Mg3MoN3 (Cmcm)

The starting structure is a guess, made by putting other elements into a known structure and scaling its cell.

Structure relaxed by r2SCAN in our DFT code. Relaxed separately: PBEsol (our DFT code) and the machine-learned potential PET-OMAD-S.

Computing times, on virtual CPUs of a shared AMD EPYC server
Method | k-points | One run
r2SCAN (our DFT code) | 6×6×8 | 72 s on 1 CPU
r2SCAN (VASP) | 6×6×8 | not given
PBEsol (our DFT code) | 6×6×8 | 83 s on 1 CPU
v2-sregTM (VASP) | 6×6×8 | not given
r2SCAN+SOC (our DFT code) | 6×6×8 | 76 s on 2 CPUs
HSE06 (our DFT code) | 6×6×8 | 47 s on 8 CPUs
PET-OMAD-S | n/a | under 1 s on 1 CPU
PBEsol+DMFT (w2dynamics) | 8×6×6 | not given
One run is the wall time to compute the 14-atom cell from scratch, at fixed geometry with those k-points, plus any analysis of its bands, orbitals and charges, which differs between methods. DMFT's k-points and times are for primitive cells, which can have fewer atoms, and one run covers its bands and all the iterations of its loop.

The density of states is a broadened average over interpolated bands, and can be 20% or more from the value at the Fermi level itself.

The crystal is orthorhombic (Cmcm). Its primitive cell in POSCAR format:
Mg3MoN3
1.0
4.1912 -4.3531 0
4.1912 4.3531 0
0 0 4.4378
N Mg Mo
6 6 2
Direct
0.1383 0.8617 0.75
0.8617 0.1383 0.25
0.6105 0.8514 0.75
0.3895 0.1486 0.25
0.8514 0.6105 0.25
0.1486 0.3895 0.75
0.8905 0.1095 0.75
0.1095 0.8905 0.25
0.8721 0.6215 0.75
0.1279 0.3785 0.25
0.6215 0.8721 0.25
0.3785 0.1279 0.75
0.3613 0.6387 0.75
0.6387 0.3613 0.25

Property | r2SCAN | PBEsol | PET-OMAD-S
Formation energy (eV/atom) | −0.729 | −0.652 | −0.683
Volume per atom (Å³) | 11.57 | 11.51 | 11.88
Bulk modulus (GPa) | n/a | 125 | 123
Density of states within 0.4 eV of E_F (states/eV per atom) | 0.12 | 0.16 | n/a
Shear modulus (GPa) | n/a | 81 | 68
Debye temperature from elasticity (K) | n/a | 632 | 582
Highest phonon at Γ (cm⁻¹) | n/a | 784 | 839

It has no band gap in r2SCAN, and the states at the Fermi level are mainly Mo d and N p. It has none in HSE06 either. Dynamical mean-field theory (PBEsol+DMFT in w2dynamics; U = 3.7 eV and J = 0.53 eV on Mo d; a static U of 6 eV on N p) describes the paramagnet at 600 K. Such results depend on U and J, and some true Mott insulators stay metals. The paramagnet is a Fermi liquid. It has a mass enhancement of 1.1 and no large unscreened d moment.

At 0 K, PBEsol finds no imaginary vibration at the zone centre.